Relaxed structures from a DFT study of interstitial H in amorphous InGaZnO4 of low density (5.53 g/cm³)

They can include metastable forms and reference structures, such as a clean host or a free molecule. Learned potentials proposed many of the starting structures, and made any amorphous part.

A periodic cell (Ga24HIn24O96Zn24, charge -1), relaxed in HSE06:
169
Lattice="12.9385 0 0 0 12.9385 0 0 0 12.9385" pbc="T T T"
O 9.197 11.608 0.046
O 10.425 4.177 0.105
O 4.817 4.991 0.128
O 1.074 8.07 0.257
Ga 7.414 11.144 0.379
O 4.022 9.855 0.516
Ga 3.107 0.537 0.614
O 9.65 7.125 0.713
O 2.175 5.226 0.837
Zn 10.65 8.736 0.8
O 1.302 0.019 0.891
O 5.633 2.088 0.873
O 7.474 4.984 0.886
Ga 9.409 0.358 0.973
Zn 0.65 1.787 0.98
O 2.756 2.342 1.227
O 11.28 0.075 1.381
O 12.801 3.415 1.395
O 5.561 7.524 1.42
In 12.796 11.432 1.379
Zn 6.178 3.746 1.676
In 4.029 6.124 1.711
O 1.667 10.189 1.658
O 4.275 12.589 1.651
O 7.721 12.805 1.807
O 6.938 10.254 1.946
In 10.823 3.509 2.041
Ga 0.854 4.787 2.122
O 11.774 9.61 2.058
In 8.618 6.244 2.237
In 0.983 8.19 2.332
In 3.602 10.756 2.386
In 5.868 0.78 2.537
O 12.908 6.329 2.546
O 9.727 1.8 2.564
Ga 6.297 8.717 2.686
Ga 3.253 3.068 2.915
O 4.606 4.391 2.868
O 2.848 7.301 2.9
O 9.188 4.416 3.014
Zn 11.017 0.231 3.32
O 6.856 2.637 3.339
Zn 7.74 11.529 3.351
O 1.73 3.902 3.521
O 10.197 7.102 3.453
O 7.373 7.431 3.465
O 4.242 1.763 3.719
Ga 8.643 2.818 3.737
O 4.83 9.41 3.693
O 12.537 11.679 3.676
O 11.809 4.206 3.784
Ga 11.592 6.056 3.883
Ga 11.983 9.924 3.911
O 0.483 8.825 4.211
O 3.395 11.697 4.246
O 6.207 12.515 4.265
Zn 3.862 7.754 4.42
O 9.61 12.412 4.448
Zn 9.164 8.349 4.503
O 8.104 10.03 4.524
O 1.51 1.154 4.606
Ga 3.234 0.522 4.68
In 0.216 2.87 4.713
In 5.642 3.558 4.795
O 11.77 1.276 4.886
Zn 4.986 10.858 5.087
O 10.761 9.697 5.247
Zn 6.986 6.714 5.368
O 9.044 2.553 5.501
O 7.117 4.798 5.532
In 0.202 12.637 5.507
O 12.129 6.444 5.593
Ga 9.262 10.975 5.567
O 3.832 3.796 5.72
O 5.138 7.112 5.698
Zn 0.694 7.679 5.735
In 10.062 0.84 6.131
O 2.53 7.001 6.118
O 8.591 7.425 6.117
In 6.348 0.297 6.223
Zn 2.663 5.125 6.273
O 3.912 0.793 6.394
O 6.165 2.328 6.523
O 12.883 3.849 6.535
O 1.605 11.53 6.598
O 8.326 12.669 6.719
O 5.579 11.379 6.837
O 11.468 11.948 6.81
In 8.22 3.818 6.967
Ga 11.781 5.308 6.963
Ga 4.103 7.499 7.145
O 0.275 8.822 7.221
O 3.946 9.319 7.231
O 9.187 10.206 7.315
O 0.615 0.936 7.445
In 11.438 9.883 7.393
In 4.229 2.728 7.469
O 10.145 4.813 7.647
Ga 8.859 8.339 7.61
In 2.516 0.074 7.768
In 1.967 9.938 7.806
Zn 12.524 2.541 7.87
O 10.88 1.482 7.999
O 2.576 4.327 8.05
Zn 8.323 11.616 8.328
O 12.794 5.941 8.381
O 10.557 8.171 8.355
Ga 4.931 10.539 8.406
O 8.13 2.48 8.622
O 7.442 8.129 8.731
In 12.244 12.725 8.692
O 4.508 6.718 8.811
O 7.75 5.055 8.892
Zn 0.259 7.731 8.921
O 3.309 11.415 8.929
O 3.287 1.568 8.994
O 5.231 3.742 9.058
Ga 1.121 4.842 9.054
O 12.597 10.707 9.123
O 2.103 8.392 9.16
Zn 6.514 6.525 9.325
O 6.549 11.265 9.303
Ga 9.577 5.116 9.415
O 0.243 3.309 9.627
In 9.668 1.584 9.724
Ga 6.895 3.328 9.688
Zn 3.761 4.822 9.685
O 5.009 9.292 9.913
O 8.609 12.7 9.941
Ga 3.659 8.011 9.993
O 1 0.04 10.102
O 2.12 5.75 10.315
Ga 10.48 8.309 10.272
In 7.277 9.434 10.279
O 9.385 9.857 10.276
O 10.16 3.566 10.377
O 11.079 0.162 10.458
O 6.288 1.503 10.509
In 1.691 1.964 10.469
O 12.351 8.397 10.534
Ga 6.857 12.671 10.486
Zn 4.435 1.792 10.648
O 9.924 6.518 10.557
Zn 2.615 11.906 10.729
Ga 0.008 10.11 10.874
O 3.2 3.284 11.08
Zn 9.969 11.524 11.223
O 6.265 6.897 11.288
O 7.189 3.977 11.393
O 1.783 10.314 11.391
In 11.926 3.633 11.559
Zn 12.594 0.084 11.703
O 3.273 0.527 11.717
O 3.388 7.793 11.815
O 12.486 5.561 11.902
O 0.138 1.97 11.994
In 1.411 6.401 12.104
H 10.648 8.855 12.117
O 12.201 11.181 12.197
O 6.482 12.352 12.224
Ga 6.456 5.417 12.323
O 7.011 9.606 12.256
Zn 10.662 6.138 12.403
Zn 8.725 3.541 12.491
In 5.316 8.481 12.522
Zn 6.867 1.323 12.625
O 8.809 1.595 12.608
Ga 2.367 9.366 12.841
Zn 3.371 3.73 12.898

A periodic cell (Ga24HIn24O96Zn24, charge -1), relaxed in r2SCAN:
169
Lattice="12.9385 0 0 0 12.9385 0 0 0 12.9385" pbc="T T T"
O 4.764 4.999 0.042
O 11.73 7.205 0.031
O 9.23 11.645 0.042
O 10.397 4.43 0.129
O 1.354 7.868 0.241
Ga 7.454 11.178 0.388
Ga 3.059 0.534 0.595
O 4.095 9.819 0.571
O 9.073 7.415 0.731
O 1.231 0.016 0.772
O 5.599 2.061 0.82
O 7.408 4.918 0.88
O 2.124 5.156 0.888
Ga 9.44 0.386 0.952
Zn 0.55 1.782 0.955
O 2.7 2.326 1.226
In 12.792 11.379 1.348
O 11.315 0.098 1.365
O 12.759 3.432 1.434
O 5.643 7.469 1.471
Zn 10.668 8.174 1.497
Zn 6.107 3.71 1.644
In 3.978 6.154 1.622
O 1.66 10.164 1.599
O 4.212 12.599 1.662
O 7.752 12.83 1.8
O 6.921 10.289 1.95
In 10.776 3.618 2.042
O 11.843 9.539 2.118
Ga 0.844 4.777 2.209
In 8.358 6.221 2.245
In 1.009 8.2 2.289
In 3.572 10.738 2.386
In 5.854 0.762 2.499
O 9.725 1.858 2.517
O 12.935 6.343 2.631
Ga 6.29 8.754 2.71
O 4.574 4.395 2.825
Ga 3.231 3.058 2.894
O 2.864 7.296 2.909
O 9.15 4.496 3.078
Zn 11.044 0.258 3.296
O 6.839 2.633 3.309
O 10.247 7.18 3.27
Zn 7.766 11.563 3.35
O 1.738 3.901 3.584
O 7.36 7.496 3.56
O 4.258 1.779 3.71
Ga 8.618 2.837 3.718
O 4.824 9.4 3.721
O 12.571 11.7 3.657
O 11.775 4.236 3.825
Ga 11.575 6.08 3.914
Ga 12.074 9.939 3.948
O 0.58 8.843 4.234
O 6.211 12.521 4.247
O 3.395 11.69 4.26
Zn 3.889 7.707 4.418
Zn 9.155 8.38 4.423
O 9.643 12.433 4.419
O 8.129 10.06 4.523
O 1.542 1.164 4.593
Ga 3.266 0.524 4.675
In 0.221 2.88 4.728
In 5.606 3.568 4.763
O 11.781 1.293 4.874
Zn 4.979 10.835 5.094
O 10.788 9.693 5.232
Zn 6.985 6.708 5.413
O 9.041 2.544 5.475
O 7.12 4.794 5.483
In 0.236 12.655 5.495
O 12.052 6.519 5.625
Ga 9.291 11.008 5.568
O 3.802 3.768 5.724
O 5.134 7.046 5.71
Zn 0.716 7.662 5.726
O 8.659 7.391 6.028
In 10.085 0.859 6.137
O 2.515 6.963 6.139
In 6.337 0.317 6.21
Zn 2.612 5.085 6.265
O 3.977 0.79 6.389
O 0.013 3.915 6.539
O 6.206 2.375 6.551
O 1.625 11.53 6.595
O 8.343 12.66 6.682
O 5.628 11.359 6.813
O 11.488 11.951 6.79
In 8.162 3.759 6.954
Ga 11.793 5.341 6.992
Ga 4.094 7.457 7.152
O 3.977 9.294 7.167
O 0.329 8.776 7.251
In 11.502 9.873 7.338
O 9.222 10.209 7.329
O 0.641 0.95 7.418
In 4.236 2.766 7.508
Ga 8.887 8.331 7.511
O 10.174 4.753 7.643
In 2.553 0.073 7.768
Zn 12.541 2.559 7.843
In 2.023 9.927 7.78
O 10.907 1.485 8.02
O 2.625 4.373 8.088
O 10.609 8.105 8.213
Zn 8.344 11.657 8.309
O 12.779 5.957 8.447
Ga 4.986 10.52 8.367
O 8.192 2.443 8.661
O 7.546 8.072 8.706
In 12.278 12.723 8.687
O 4.541 6.683 8.819
O 7.755 5.011 8.857
O 3.36 11.397 8.922
O 3.295 1.569 9.003
Zn 0.392 7.708 8.978
O 5.232 3.765 9.11
Ga 1.153 4.853 9.081
O 12.622 10.671 9.102
O 2.175 8.418 9.192
Zn 6.544 6.493 9.309
O 6.608 11.264 9.283
Ga 9.576 5.027 9.387
O 0.268 3.296 9.559
Ga 6.896 3.268 9.685
In 9.731 1.559 9.809
Zn 3.745 4.856 9.777
O 5.124 9.26 9.793
Ga 3.754 8.008 9.993
O 8.663 12.647 9.964
O 1.018 -0.001 10.108
Ga 10.513 8.21 10.059
In 7.348 9.406 10.242
O 2.052 5.81 10.398
O 9.512 9.703 10.445
O 11.131 0.108 10.472
O 6.29 1.479 10.476
In 1.662 1.959 10.477
O 10.188 3.58 10.48
O 9.93 6.482 10.5
Ga 6.897 12.647 10.503
O 12.312 8.381 10.596
Zn 4.438 1.79 10.672
Zn 2.646 11.88 10.725
Ga 0.052 10.12 10.85
O 3.192 3.285 11.074
O 6.411 6.877 11.275
Zn 10.078 11.46 11.271
O 7.226 3.925 11.385
O 1.816 10.28 11.402
In 12.078 3.923 11.609
Zn 12.626 0.086 11.747
O 3.27 0.519 11.701
O 3.639 7.862 11.795
O 0.074 2.015 11.974
In 0.902 6.103 12.194
O 7.073 9.683 12.213
O 12.158 11.124 12.169
O 6.501 12.396 12.248
Zn 8.882 3.524 12.318
Ga 6.443 5.362 12.287
H 11.985 7.855 12.29
Zn 10.038 6.298 12.449
O 8.867 1.598 12.529
Zn 6.904 1.386 12.592
In 5.483 8.473 12.582
Ga 2.527 9.22 12.744
Zn 3.278 3.744 12.891

A periodic cell (Ga24HIn24O96Zn24, charge -1), relaxed in HSE06:
169
Lattice="12.9385 0 0 0 12.9385 0 0 0 12.9385" pbc="T T T"
O 4.748 4.999 0.045
O 11.755 7.208 0.011
O 9.21 11.631 0.034
O 10.396 4.411 0.126
O 1.392 7.842 0.253
Ga 7.443 11.153 0.372
Ga 3.055 0.515 0.592
O 4.082 9.806 0.577
O 9.104 7.395 0.734
O 1.227 0.014 0.786
Zn 0.592 1.804 0.936
O 5.617 2.052 0.855
O 7.373 4.943 0.915
O 2.119 5.138 0.902
Ga 9.427 0.356 0.963
O 2.707 2.311 1.223
In 12.787 11.379 1.349
O 11.281 0.057 1.388
O 12.748 3.427 1.431
O 5.61 7.469 1.469
Zn 10.7 8.166 1.491
In 3.979 6.124 1.64
O 1.652 10.158 1.607
Zn 6.121 3.698 1.68
O 4.213 12.59 1.658
O 7.743 12.82 1.811
O 6.927 10.265 1.934
In 10.771 3.606 2.039
O 11.846 9.553 2.12
Ga 0.831 4.762 2.217
In 8.379 6.221 2.239
In 1.045 8.187 2.29
In 3.559 10.739 2.376
In 5.846 0.755 2.513
O 9.732 1.866 2.544
O 0.013 6.345 2.63
Ga 6.28 8.741 2.697
O 4.571 4.379 2.837
Ga 3.232 3.047 2.891
O 2.877 7.271 2.915
O 9.157 4.497 3.07
Zn 11.047 0.255 3.311
O 6.843 2.628 3.345
O 10.264 7.176 3.269
Zn 7.745 11.541 3.341
O 7.361 7.485 3.538
O 1.728 3.868 3.575
O 4.245 1.767 3.713
Ga 8.626 2.848 3.732
O 4.824 9.408 3.705
O 12.583 11.698 3.674
O 11.797 4.24 3.796
Ga 11.593 6.081 3.908
Ga 12.103 9.935 3.941
O 0.593 8.825 4.222
O 3.388 11.695 4.242
O 6.207 12.518 4.247
Zn 3.892 7.726 4.418
Zn 9.158 8.362 4.418
O 8.174 10.06 4.5
O 9.656 12.442 4.453
O 1.527 1.162 4.621
Ga 3.248 0.522 4.68
In 0.21 2.876 4.728
In 5.613 3.554 4.786
O 11.781 1.295 4.888
Zn 4.966 10.851 5.082
O 10.826 9.691 5.235
Zn 6.987 6.698 5.399
O 9.05 2.571 5.489
O 7.109 4.785 5.514
Ga 9.345 10.986 5.542
In 0.223 12.655 5.506
O 12.063 6.501 5.622
O 5.143 7.071 5.707
Zn 0.715 7.662 5.734
O 3.828 3.777 5.75
O 8.642 7.415 6.034
In 10.072 0.87 6.133
O 2.528 6.969 6.143
In 6.343 0.318 6.199
Zn 2.637 5.094 6.292
O 3.958 0.791 6.389
O 12.924 3.9 6.53
O 6.192 2.356 6.555
O 1.616 11.534 6.599
O 8.328 12.719 6.696
O 5.623 11.376 6.804
O 11.494 11.947 6.799
In 8.169 3.768 6.968
Ga 11.794 5.337 6.996
Ga 4.106 7.474 7.144
O 3.974 9.308 7.149
O 0.332 8.793 7.25
In 11.51 9.883 7.343
O 9.22 10.231 7.306
O 0.637 0.934 7.438
In 4.242 2.755 7.514
Ga 8.882 8.359 7.508
O 10.172 4.768 7.654
In 2.547 0.074 7.759
Zn 12.549 2.551 7.842
In 2.033 9.926 7.755
O 10.907 1.48 8.002
O 2.613 4.371 8.1
O 10.6 8.141 8.212
Ga 4.981 10.543 8.349
Zn 8.333 11.679 8.285
O 12.795 5.966 8.432
O 8.188 2.472 8.672
O 7.57 8.086 8.728
In 12.274 12.719 8.687
O 4.543 6.7 8.807
O 7.754 5.019 8.869
O 3.35 11.404 8.906
O 3.285 1.565 8.993
Zn 0.39 7.725 8.982
O 5.226 3.752 9.117
Ga 1.145 4.858 9.094
O 12.59 10.681 9.114
O 2.18 8.435 9.173
Zn 6.556 6.514 9.329
O 6.609 11.287 9.279
Ga 9.572 5.03 9.395
O 0.269 3.298 9.556
Ga 6.891 3.281 9.703
O 5.136 9.274 9.746
In 9.738 1.564 9.764
Zn 3.735 4.851 9.773
O 8.664 12.672 9.948
Ga 3.764 8.035 9.963
O 1.01 0.009 10.113
Ga 10.495 8.223 10.054
In 7.335 9.44 10.23
O 2.04 5.807 10.411
O 9.492 9.713 10.441
O 11.125 0.124 10.455
O 6.287 1.488 10.493
In 1.654 1.961 10.461
O 10.194 3.571 10.475
O 9.939 6.488 10.495
Ga 6.908 12.667 10.496
O 12.292 8.398 10.593
Zn 4.424 1.774 10.662
Zn 2.63 11.876 10.714
Ga 0.034 10.132 10.854
O 3.175 3.269 11.073
O 6.386 6.861 11.293
Zn 10.065 11.474 11.263
O 7.238 3.939 11.397
O 1.796 10.28 11.406
In 12.084 3.92 11.618
Zn 12.615 0.097 11.735
O 3.273 0.501 11.705
O 3.645 7.902 11.757
O 0.082 2.022 11.966
In 0.914 6.087 12.211
O 7.042 9.668 12.196
O 12.155 11.141 12.173
O 6.51 12.38 12.232
Zn 8.905 3.486 12.286
Ga 6.434 5.354 12.31
H 11.992 7.841 12.251
Zn 10.069 6.287 12.446
Zn 6.899 1.355 12.616
O 8.855 1.583 12.572
In 5.469 8.457 12.586
Ga 2.526 9.215 12.729
Zn 3.274 3.74 12.887
